Relaxed surfaces of LaNi2Zn3 (P6/mmm)

Miller indices refer to the conventional cell with roughly a = 8.9 Å, c = 4.2 Å. A slab's termination, or an adsorbate's site, needn't be the most stable one. Unless it was free, the lattice is the bulk crystal's, which may come from another functional.

A (10-10) slab (6 La, 12 Ni and 18 Zn atoms), relaxed in r2SCAN:
36
Lattice="4.1698 0 0 0 8.9526 0 0 0 31.1464" pbc="T T F"
Zn 0 6.641 7.951
La 2.085 0.085 9.074
Ni 0 4.448 9.16
Zn 2.085 3.209 9.447
Zn 2.085 5.773 9.414
Ni 0 2.058 10.219
Ni 0 6.965 10.265
Zn 0 0.004 11.647
Zn 2.085 1.799 11.684
La 0 4.464 11.748
Zn 2.085 7.159 11.667
Ni 0 2.014 13.094
Ni 0 6.903 13.12
Zn 2.085 3.139 13.975
Zn 2.085 5.793 13.965
La 2.085 8.936 14.28
Ni 0 4.479 14.472
Zn 0 2.23 15.551
Zn 0 6.707 15.596
Ni 0 0.002 16.674
La 2.085 4.459 16.866
Zn 2.085 1.316 17.181
Zn 2.085 7.615 17.171
Ni 0 2.427 18.026
Ni 0 6.49 18.052
La 0 8.94 19.398
Zn 2.085 2.683 19.479
Zn 0 4.48 19.499
Zn 2.085 6.275 19.462
Ni 0 2.489 20.881
Ni 0 6.534 20.927
Zn 2.085 1.297 21.733
Zn 2.085 7.686 21.699
Ni 0 8.924 21.987
La 2.085 4.561 22.073
Zn 0 2.165 23.196

A (10-10) slab (6 La, 12 Ni and 18 Zn atoms), relaxed in r2SCAN with the first 14 atoms held:
36
Lattice="4.1698 0 0 0 8.9526 0 0 0 30.0562" pbc="T T F"
Ni 0 2.063 13.09
Ni 0 6.889 13.09
Zn 2.085 3.158 13.981
Zn 2.085 5.795 13.981
La 2.085 0 14.281
Ni 0 4.476 14.483
Zn 0 2.238 15.573
Zn 0 6.714 15.573
Ni 0 0 16.663
La 2.085 4.476 16.865
Zn 2.085 1.319 17.166
Zn 2.085 7.634 17.166
Ni 0 2.413 18.057
Ni 0 6.54 18.057
Zn 0 2.356 7.911
Zn 0 6.596 7.911
La 2.085 0 8.991
Ni 0 4.476 9.067
Zn 2.085 3.204 9.403
Zn 2.085 5.748 9.403
Ni 0 2.028 10.271
Ni 0 6.925 10.271
Zn 0 0 11.649
Zn 2.085 1.799 11.659
Zn 2.085 7.154 11.659
La 0 4.476 11.783
La 0 0 19.438
Zn 2.085 2.674 19.452
Zn 0 4.476 19.486
Zn 2.085 6.279 19.452
Ni 0 2.472 20.957
Ni 0 6.48 20.957
Zn 2.085 1.298 21.712
Zn 2.085 7.654 21.712
Ni 0 0 21.92
La 2.085 4.476 21.951

A (11-20) slab (9 La, 18 Ni and 27 Zn atoms), relaxed in r2SCAN with the first 18 atoms held:
54
Lattice="4.1698 0 0 0 15.5064 0 0 0 27.7501" pbc="T T F"
Zn 0 0 12.296
La 2.085 2.584 12.296
Ni 0 4.967 12.296
La 0 7.753 12.296
Ni 0 10.54 12.296
La 2.085 12.922 12.296
Zn 2.085 5.469 13.615
Zn 2.085 10.037 13.615
Zn 2.085 0 14.135
Ni 0 1.393 14.36
Ni 0 14.113 14.36
Zn 0 3.877 14.534
Zn 0 11.63 14.534
Ni 0 6.36 14.709
Ni 0 9.146 14.709
Zn 2.085 7.753 14.934
Zn 2.085 2.284 15.454
Zn 2.085 13.222 15.454
La 2.085 5.01 7.704
La 2.085 10.497 7.704
La 0 0 7.815
Zn 0 7.753 7.879
Ni 0 2.87 8.053
Ni 0 12.637 8.053
Zn 2.085 2.194 9.038
Zn 2.085 13.313 9.038
Zn 2.085 7.753 9.591
Ni 0 6.273 9.77
Ni 0 9.233 9.77
Zn 0 3.888 10.147
Zn 0 11.619 10.147
Ni 0 1.361 10.211
Ni 0 14.146 10.211
Zn 2.085 0 10.44
Zn 2.085 5.517 10.951
Zn 2.085 9.99 10.951
La 0 0 16.758
Ni 0 2.787 16.76
La 2.085 5.187 16.785
Zn 0 7.753 16.767
La 2.085 10.319 16.785
Ni 0 12.72 16.76
Zn 2.085 2.37 18.246
Zn 2.085 13.136 18.246
Ni 0 6.421 18.828
Zn 2.085 7.753 18.839
Ni 0 9.086 18.828
Zn 0 3.916 18.945
Zn 0 11.591 18.945
Ni 0 1.293 18.98
Ni 0 14.213 18.98
Zn 2.085 0 19.37
Zn 2.085 5.323 19.719
Zn 2.085 10.183 19.719

A (0001) slab (9 La, 18 Ni and 27 Zn atoms), relaxed in r2SCAN with the first 18 atoms held:
54
Lattice="8.9526 0 0 -4.4763 7.7532 0 0 0 26.0644" pbc="T T F"
La 0 0 11.99
Zn 4.476 0 11.99
Ni 2.413 1.393 11.99
Ni 6.54 1.393 11.99
Ni 0 2.786 11.99
Zn -2.238 3.877 11.99
Zn 2.238 3.877 11.99
Ni 4.476 4.967 11.99
Ni -2.063 6.36 11.99
Ni 2.063 6.36 11.99
Zn 2.638 0 14.075
Zn 6.315 0 14.075
Zn -1.319 2.284 14.075
Zn 1.319 2.284 14.075
La 4.476 2.584 14.075
La 0 5.169 14.075
Zn -3.158 5.469 14.075
Zn 3.158 5.469 14.075
La 0 0 7.522
Zn 4.476 0 7.684
Zn -2.238 3.877 7.684
Zn 2.238 3.877 7.684
Ni 2.379 1.373 7.987
Ni 6.574 1.373 7.987
Ni 0 2.747 7.987
Ni 4.476 5.006 7.987
Ni -2.097 6.38 7.987
Ni 2.097 6.38 7.987
La 4.476 2.584 9.685
La 0 5.169 9.685
Zn 2.596 0 9.96
Zn 6.356 0 9.96
Zn -1.298 2.249 9.96
Zn 1.298 2.249 9.96
Zn -3.178 5.505 9.96
Zn 3.178 5.505 9.96
Zn 4.476 0 16.136
Ni 2.441 1.41 16.119
Ni 6.511 1.41 16.119
Ni 0 2.819 16.119
Zn -2.238 3.877 16.136
Zn 2.238 3.877 16.136
Ni 4.476 4.934 16.119
Ni -2.035 6.344 16.119
Ni 2.035 6.344 16.119
La 0 0 16.318
Zn 2.693 0 18.167
Zn 6.26 0 18.167
Zn -1.346 2.332 18.167
Zn 1.346 2.332 18.167
Zn -3.13 5.421 18.167
Zn 3.13 5.421 18.167
La 4.476 2.584 18.277
La 0 5.169 18.277

A (30-31) slab (15 La, 30 Ni and 45 Zn atoms), relaxed in r2SCAN with the first 26 atoms held:
90
Lattice="8.9526 0 0 4.4763 14.7172 0 0 0 26.4518" pbc="T T F"
Ni 2.413 2.81 11.201
Ni 6.54 2.81 11.201
Zn 7.634 10.064 11.37
Zn 10.271 10.064 11.37
Ni 8.953 12.101 12.042
Zn 4.476 7.088 12.213
La 8.953 7.088 12.213
Ni 8.953 2.076 12.385
Zn 1.319 4.113 13.057
Zn 7.634 4.113 13.057
Ni 6.54 11.367 13.226
Ni 11.366 11.367 13.226
Zn 2.238 1.502 13.312
Zn 6.714 1.502 13.312
La 4.476 3.955 13.312
Zn 6.315 8.861 13.312
Zn 11.59 8.861 13.312
La 4.476 13.766 13.312
Ni 2.413 6.355 13.398
Ni 6.54 6.355 13.398
Zn 7.634 13.608 13.567
Zn 10.271 13.608 13.567
Ni 4.476 0.928 14.238
Zn 4.476 10.633 14.41
La 8.953 10.633 14.41
Ni 8.953 5.621 14.582
La 4.476 14.597 7.869
Zn 4.476 0.009 8.137
Ni 4.476 9.766 8.448
Zn 5.831 11.77 8.682
Zn 12.074 11.77 8.682
La 4.476 6.582 8.793
La 8.953 11.561 8.839
Zn 2.654 1.828 8.88
Zn 6.299 1.828 8.88
Zn 6.73 9.138 8.985
Zn 11.175 9.138 8.985
Ni 6.818 13.998 9.049
Ni 11.087 13.998 9.049
Ni 2.446 4.344 9.089
Ni 6.507 4.344 9.089
Zn 7.642 6.558 9.122
Zn 10.263 6.558 9.122
La 8.953 3.63 9.806
Ni 8.953 8.556 9.784
Zn 4.476 3.431 10.009
Ni 4.476 13.311 10.19
Zn 1.288 0.636 10.832
Zn 7.665 0.636 10.832
Ni 2.44 7.812 11.044
Ni 6.512 7.812 11.044
La 4.476 10.146 11.057
Zn 6.732 12.636 11.117
Zn 11.174 12.636 11.117
La 4.476 0.399 11.161
Zn 2.656 5.366 11.179
Zn 6.296 5.366 11.179
Zn 7.674 7.651 15.275
Zn 10.231 7.651 15.275
Ni 2.134 0.167 15.423
Ni 6.818 0.167 15.423
Zn 2.253 5.057 15.45
Zn 6.699 5.057 15.45
Zn 6.302 12.349 15.443
Zn 11.603 12.349 15.443
La 8.953 2.657 15.557
La 4.476 7.527 15.55
Ni 6.505 9.886 15.596
Ni 11.4 9.886 15.596
Zn 3.2 2.353 15.745
Zn 5.753 2.353 15.745
Ni 4.476 4.362 16.471
Zn 4.476 14.221 16.527
Ni 8.953 9.161 16.84
La 8.953 14.227 17.063
Ni 2.169 3.687 17.41
Ni 6.784 3.687 17.41
Zn 7.654 11.187 17.469
Zn 10.251 11.187 17.469
Ni 6.53 13.412 17.513
Ni 11.375 13.412 17.513
Zn 6.767 8.501 17.639
Zn 11.138 8.501 17.639
Zn 1.699 1.238 17.717
Zn 7.253 1.238 17.717
La 8.953 5.706 17.75
La 4.476 11.045 17.79
Zn 3.157 5.852 17.931
Zn 5.796 5.852 17.931
Ni 4.476 7.875 18.136

A (20-21) slab (12 La, 24 Ni and 36 Zn atoms), relaxed in r2SCAN:
72
Lattice="8.9526 0 0 4.4763 11.3868 0 0 0 26.9967" pbc="T T F"
Zn 6.312 1.885 7.894
Ni 2.488 4.206 8.571
Ni 6.514 4.159 8.55
La 4.493 6.322 8.642
La 9.121 3.174 8.838
Zn 10.276 6.269 8.947
Ni 4.505 9.47 8.912
Zn 7.692 6.222 8.98
Zn 4.457 3.047 9.328
Zn 6.742 8.741 9.314
Zn 11.195 8.784 9.317
Zn 7.613 0.045 9.369
Zn 1.308 0.059 9.481
La 8.913 11.2 9.61
Ni 8.977 8.064 9.976
Ni 2.363 2.14 10.205
Ni 6.612 2.136 10.266
Zn 2.672 4.645 10.825
Zn 6.322 4.628 10.796
Ni 6.51 7.04 11.09
Ni 11.413 7.072 11.11
Ni 8.922 1.275 11.177
La 4.474 9.391 11.528
Zn 7.663 9.171 11.791
Zn 10.236 9.206 11.805
Zn 6.689 0.421 12.019
Zn 2.226 0.469 12.042
Zn 4.484 6.1 12.137
La 8.969 6.099 12.092
Zn 1.308 3.036 12.303
Zn 7.679 3.069 12.317
La 4.493 2.806 12.581
Ni 8.914 11.09 12.801
Ni 2.405 5.142 13.201
Ni 6.558 5.135 13.179
Zn 6.352 7.629 13.485
Zn 11.553 7.64 13.512
Ni 6.548 10.128 13.796
Ni 11.347 10.134 13.818
Ni 8.991 4.18 14.195
La 8.936 1.077 14.416
Zn 3.168 0.847 14.694
Zn 5.75 0.814 14.68
Zn 4.469 9.17 14.859
La 8.936 9.17 14.905
Zn 2.25 3.414 14.954
Zn 6.74 3.462 14.978
Zn 7.67 6.064 15.192
Zn 10.242 6.098 15.206
La 4.479 5.879 15.468
Ni 4.507 2.608 15.819
Ni 6.492 8.197 15.886
Ni 11.395 8.23 15.907
Zn 6.281 10.624 16.172
Zn 11.584 10.641 16.201
Ni 6.817 1.747 16.731
Ni 2.113 1.743 16.792
Ni 8.928 7.205 17.021
La 8.993 4.069 17.386
Zn 3.168 3.823 17.515
Zn 5.816 3.838 17.628
Zn 8.971 0.835 17.668
Zn 6.71 6.486 17.679
Zn 11.164 6.529 17.683
Zn 7.629 9.001 18.05
Zn 10.213 9.048 18.017
Ni 4.447 5.799 18.085
La 4.308 0.708 18.159
La 4.46 8.947 18.355
Ni 6.465 11.064 18.425
Ni 11.391 11.11 18.447
Zn 7.117 1.998 19.102

A (21-31) slab (15 La, 30 Ni and 45 Zn atoms), relaxed in r2SCAN with the first 34 atoms held:
90
Lattice="9.8761 0 0 -0.5367 12.2233 0 0 0 27.6279" pbc="T T F"
Zn 5.597 5.426 11.63
Ni 7.579 1.233 11.66
La 2.641 1.105 11.816
Ni 7.469 7.095 11.847
Zn 8.553 9.367 11.909
Ni 9.229 11.785 12.091
Zn 3.206 6.287 12.337
Zn 1.492 4.116 12.615
Zn 1.224 10.228 12.615
Zn 9.655 1.945 12.894
Ni 3.094 8.671 13.14
Zn 3.771 11.089 13.322
Ni 5.391 1.137 13.383
La 0.344 7.127 13.414
Zn 7.264 2.806 13.6
Ni 5.282 6.999 13.57
Zn 7.31 5.577 13.814
La 7.042 11.689 13.814
Zn 7.357 8.348 14.028
Ni 9.339 4.155 14.057
La 4.401 4.027 14.214
Ni 9.229 10.017 14.245
Zn 0.974 0.066 14.306
Ni 1.651 2.484 14.488
Zn 4.966 9.209 14.734
Zn 3.521 0.927 15.013
Zn 3.253 7.038 15.013
Zn 1.539 4.867 15.291
Ni 4.855 11.593 15.537
Zn 6.068 1.787 15.719
Ni 7.152 4.059 15.781
La 2.104 10.049 15.812
Zn 9.024 5.728 15.998
Ni 7.042 9.921 15.968
Zn 7.185 10.641 8.078
Zn 5.681 8.514 8.293
Zn 0.236 5.306 8.51
La 6.902 1.635 8.587
Ni 9.601 2.901 8.713
La 3.571 5.804 8.742
Zn 3.258 9.146 8.776
Ni 1.514 7.403 8.857
Ni 1.77 1.272 9.122
Zn 3.237 12.1 9.099
Zn 3.9 2.497 9.224
La 0.382 10.421 9.278
Ni 5.131 10.672 9.272
Zn 6.755 6.456 9.417
Ni 5.575 4.221 9.566
Ni 7.597 8.848 9.723
Zn 1.582 3.493 9.988
Zn 9.341 7.28 10.223
Zn 9.564 1.097 10.269
Zn 7.335 11.254 10.514
Ni 1.385 5.78 10.757
La 8.447 4.167 10.895
Zn 2.04 8.224 10.992
Ni 3.085 10.461 10.994
Ni 3.551 4.121 11.19
Zn 4.99 12.16 11.185
La 5.279 8.742 11.432
Zn 5.56 2.636 11.45
La 9.347 2.403 16.219
Zn 9.06 8.495 16.191
Zn 9.11 11.229 16.398
Ni 1.212 6.989 16.508
Ni 1.692 0.683 16.644
Zn 2.714 2.931 16.63
La 6.141 6.98 16.637
Ni 3.339 5.391 16.91
Zn 6.742 12.145 17.11
Zn 5.301 3.846 17.413
Zn 5.054 10.022 17.363
Zn 3.195 7.675 17.74
Ni 7.125 2.237 17.849
Ni 9.017 6.952 18.13
Zn 7.822 4.648 18.177
Ni 9.359 0.521 18.282
La 4.409 0.758 18.302
Zn 0.856 8.665 18.391
Ni 2.969 9.942 18.5
Zn 0.962 11.338 18.512
Ni 3.236 3.705 18.776
Zn 1.497 1.95 18.863
La 1.167 5.318 18.901
Ni 5.191 8.219 18.954
La 7.84 9.836 18.96
Zn 4.574 5.77 19.081
Zn 8.942 2.622 19.336
Zn 7.047 6.757 19.493

A (21-30) slab (12 La, 24 Ni and 36 Zn atoms), relaxed in r2SCAN with the first 27 atoms held:
72
Lattice="4.1698 0 0 0 23.6865 0 0 0 27.0642" pbc="T T F"
Zn 2.085 10.952 11.614
Ni 0 15.095 11.575
La 2.085 3.384 11.727
Zn 2.085 18.913 11.954
Zn 0 0.846 12.216
Zn 0 12.689 12.216
Zn 2.085 6.466 12.477
La 2.085 21.995 12.704
Zn 2.085 14.427 12.818
Ni 0 10.284 12.857
Ni 0 19.655 13.154
Zn 2.085 8.958 13.341
Ni 0 7.547 13.383
Zn 0 5.076 13.681
La 0 16.919 13.681
Zn 2.085 1.193 14.021
Ni 0 2.604 13.978
Ni 0 14.183 14.207
Zn 2.085 19.411 14.544
Ni 0 23.554 14.505
La 2.085 11.843 14.658
Zn 2.085 3.686 14.885
Zn 0 9.305 15.146
Zn 0 21.149 15.146
Zn 2.085 14.925 15.408
La 2.085 6.768 15.635
Zn 2.085 22.886 15.748
Zn 0 11.637 7.901
La 0 23.547 7.946
Zn 2.085 7.883 8.197
Ni 0 9.206 8.347
Ni 0 20.892 8.575
La 2.085 18.712 8.653
Zn 2.085 2.569 8.797
Ni 0 6.704 8.834
Zn 2.085 10.375 8.996
Zn 0 4.164 9.309
Zn 0 16.166 9.398
Zn 2.085 21.69 9.493
La 2.085 13.574 9.66
Zn 2.085 5.812 9.758
Ni 0 1.762 9.887
Ni 0 11.249 10.23
Zn 2.085 0.474 10.379
Ni 0 22.818 10.44
La 0 8.4 10.809
Zn 0 20.336 10.84
Ni 0 17.95 10.972
Zn 2.085 16.468 11.062
Ni 0 5.666 11.278
Ni 0 18.807 15.838
Ni 0 4.449 16.074
Ni 0 15.903 16.346
Zn 2.085 17.386 16.292
Zn 0 13.478 16.503
La 0 1.702 16.57
Ni 0 10.982 17.042
Zn 2.085 9.653 17.078
Ni 0 22.586 17.198
Ni 0 8.366 17.43
Zn 2.085 4.293 17.584
La 2.085 20.328 17.613
Zn 2.085 12.017 17.942
Zn 0 5.95 18.015
Zn 0 17.675 17.967
Zn 2.085 23.424 18.332
Ni 0 3.417 18.522
Zn 2.085 7.482 18.496
La 2.085 15.069 18.64
Ni 0 12.964 18.719
Ni 0 0.876 18.925
Zn 2.085 2.215 19.148

A (11-21) slab (12 La, 24 Ni and 36 Zn atoms), relaxed in r2SCAN with the first 26 atoms held:
72
Lattice="9.8761 0 0 -2.2973 9.6052 0 0 0 27.0647" pbc="T T F"
Zn 3.836 4.862 11.225
Ni 3.948 0.505 11.498
La 1.761 2.231 11.498
Ni -0.427 3.957 11.498
Zn 5.55 7.034 11.498
Zn 7.264 9.206 11.77
Zn 5.032 2.689 12.124
Zn 1.445 5.519 12.124
Ni 5.708 4.986 12.904
Ni 3.521 6.712 12.904
La 6.699 0.145 13.023
Zn 7.579 3.347 13.023
La -1.417 6.549 13.023
Zn 1.492 8.149 13.023
Ni 9.449 1.708 13.142
Ni -0.537 9.587 13.142
Zn 3.836 1.174 13.922
Zn 0.25 4.004 13.922
Zn 5.597 7.093 14.277
Ni 5.708 2.737 14.549
La 3.521 4.462 14.549
Ni 1.334 6.188 14.549
Zn 7.31 9.265 14.549
Zn 1.445 1.832 14.821
Zn 6.792 4.921 15.175
Zn 3.206 7.751 15.175
Zn 8.023 6.465 7.926
Zn 4.421 9.307 7.926
La 0.092 0.116 8.241
Zn 2.224 2.819 8.341
Zn 3.851 4.88 8.614
Ni 7.894 1.656 8.689
Zn 5.471 6.934 8.664
Ni -0.226 8.063 8.689
Zn 3.315 0.55 8.96
Zn -0.236 3.352 8.96
La 6.694 4.216 9.815
La 2.543 7.491 9.815
Ni 4.072 2.745 9.865
Ni 1.722 4.599 9.865
Zn 5.814 1.049 9.983
Zn -0.332 5.898 9.983
Ni 7.534 7.412 10.08
Ni 5.456 9.051 10.08
Zn 8.429 1.769 10.947
Zn -0.24 8.609 10.947
Ni 7.362 7.188 16.003
Ni 5.278 8.832 16.003
Zn 5.546 0.723 16.052
La 8.473 2.354 16.09
Zn -0.587 5.562 16.052
La 0.319 8.788 16.09
Ni 3.546 2.157 16.191
Ni 1.273 3.95 16.191
Zn 5.584 3.391 16.896
Zn 1.999 6.219 16.896
Zn 7.285 9.233 17.354
Zn 1.509 1.912 17.519
Ni 7.453 5.017 17.63
Ni 3.145 8.416 17.63
Zn 3.141 3.981 17.812
La 5.313 6.734 18.109
Zn 7.204 0.401 18.222
Zn -1.285 7.099 18.222
Ni 9.288 1.651 18.659
Ni -0.555 9.417 18.659
Zn 7.234 2.97 18.94
Zn 1.206 7.726 18.94
Ni 5.143 4.296 19.029
Ni 2.982 6.001 19.029
La 4.285 1.3 19.051
La 0.268 4.47 19.051

A (21-30) slab (24 La, 48 Ni and 72 Zn atoms), relaxed in r2SCAN:
144
Lattice="8.3395 0 0 0 23.6865 0 0 0 27.3618" pbc="T T F"
Zn 0 11.622 7.814
La 0 23.367 7.938
Zn 2.083 7.872 8.205
Zn 6.256 7.872 8.205
Ni 0 9.198 8.344
Ni 4.17 9.205 8.394
La 2.131 18.749 8.695
La 6.208 18.749 8.695
Ni 4.17 20.804 8.685
Ni 0 20.913 8.709
Ni 0 6.687 8.842
Zn 2.098 2.6 8.862
Zn 6.242 2.6 8.862
Ni 4.17 6.702 8.852
Zn 2.109 10.373 8.955
Zn 6.231 10.373 8.955
Zn 0 4.142 9.334
Zn 4.17 4.146 9.342
Zn 0 16.207 9.363
Zn 4.17 16.219 9.369
La 2.097 13.556 9.6
La 6.242 13.556 9.6
Zn 2.125 21.697 9.584
Zn 6.215 21.697 9.584
Ni 0 1.694 9.821
Zn 2.092 5.799 9.766
Zn 6.248 5.799 9.766
Ni 4.17 1.719 9.91
Ni 0 11.227 10.128
Ni 4.17 11.22 10.053
Ni 4.17 22.822 10.331
Zn 2.105 0.456 10.356
Zn 6.235 0.456 10.356
Ni 0 22.809 10.48
La 0 8.407 10.809
La 4.17 8.436 10.793
Zn 4.17 20.329 10.939
Zn 2.086 16.469 11.032
Zn 6.254 16.469 11.032
Ni 0 17.939 11.003
Zn 0 20.33 10.981
Ni 4.17 17.924 11.083
Ni 0 5.648 11.258
Ni 4.17 5.68 11.289
Zn 2.084 10.999 11.542
Zn 6.255 10.999 11.542
Ni 0 15.049 11.464
Ni 4.17 15.036 11.461
La 2.11 3.355 11.748
La 6.23 3.355 11.748
Zn 2.073 18.9 12.023
Zn 6.266 18.9 12.023
Zn 0 12.679 12.077
Zn 4.17 12.667 12.052
Zn 0 0.838 12.239
Zn 4.17 0.806 12.193
Zn 2.079 6.428 12.472
Zn 6.261 6.428 12.472
Zn 2.082 14.434 12.697
Zn 6.257 14.434 12.697
La 2.117 21.971 12.787
La 6.222 21.971 12.787
Ni 0 10.279 12.871
Ni 4.17 10.31 12.855
Zn 2.097 8.971 13.314
Zn 6.243 8.971 13.314
Ni 4.17 19.648 13.283
Ni 0 19.677 13.317
Ni 4.17 7.534 13.388
Ni 0 7.573 13.397
Zn 0 5.088 13.666
Zn 4.17 5.064 13.696
La 0 16.926 13.678
La 4.17 16.911 13.684
Zn 2.073 1.18 14.048
Zn 6.266 1.18 14.048
Ni 0 2.617 13.974
Ni 4.17 2.579 13.965
Ni 4.17 14.161 14.044
Ni 0 14.19 14.078
Ni 0 23.528 14.506
Ni 4.17 23.559 14.49
La 2.053 11.867 14.575
La 6.287 11.867 14.575
Zn 2.087 19.403 14.665
Zn 6.252 19.403 14.665
Zn 2.091 3.724 14.889
Zn 6.249 3.724 14.889
Zn 4.17 9.313 15.123
Zn 0 9.345 15.168
Zn 2.096 14.938 15.339
Zn 6.243 14.938 15.339
Zn 0 21.171 15.309
Zn 4.17 21.158 15.284
La 2.06 6.796 15.614
La 6.28 6.796 15.614
Zn 2.085 22.839 15.819
Zn 6.254 22.839 15.819
Ni 0 18.801 15.901
Ni 4.17 18.788 15.897
Ni 0 4.472 16.072
Ni 4.17 4.504 16.103
Ni 0 15.914 16.279
Zn 2.084 17.369 16.33
Zn 6.255 17.369 16.33
Zn 0 13.509 16.423
Zn 4.17 13.507 16.381
Ni 4.17 15.899 16.359
La 0 1.715 16.568
La 4.17 1.745 16.552
Ni 4.17 11.029 16.881
Zn 2.065 9.695 17.005
Zn 6.274 9.695 17.005
Ni 0 11.016 17.03
Ni 4.17 22.611 17.233
Ni 0 22.618 17.308
Ni 0 8.432 17.452
Ni 4.17 8.458 17.54
Zn 2.078 4.352 17.596
Zn 6.262 4.352 17.596
Zn 2.045 12.141 17.777
Zn 6.295 12.141 17.777
La 2.073 20.282 17.761
La 6.267 20.282 17.761
Zn 0 6.005 18.02
Zn 4.17 6.009 18.027
Zn 0 17.619 17.993
Zn 4.17 17.63 17.999
Zn 2.061 23.464 18.407
Zn 6.278 23.464 18.407
Ni 0 3.45 18.51
Ni 4.17 3.465 18.52
Zn 2.072 7.552 18.5
Zn 6.268 7.552 18.5
Ni 4.17 12.925 18.653
Ni 0 13.034 18.677
La 2.039 15.088 18.667
La 6.301 15.088 18.667
Ni 0 0.946 18.968
Ni 4.17 0.953 19.018
Zn 2.087 2.279 19.157
Zn 6.253 2.279 19.157
La 4.17 10.471 19.424
Zn 4.17 22.216 19.547
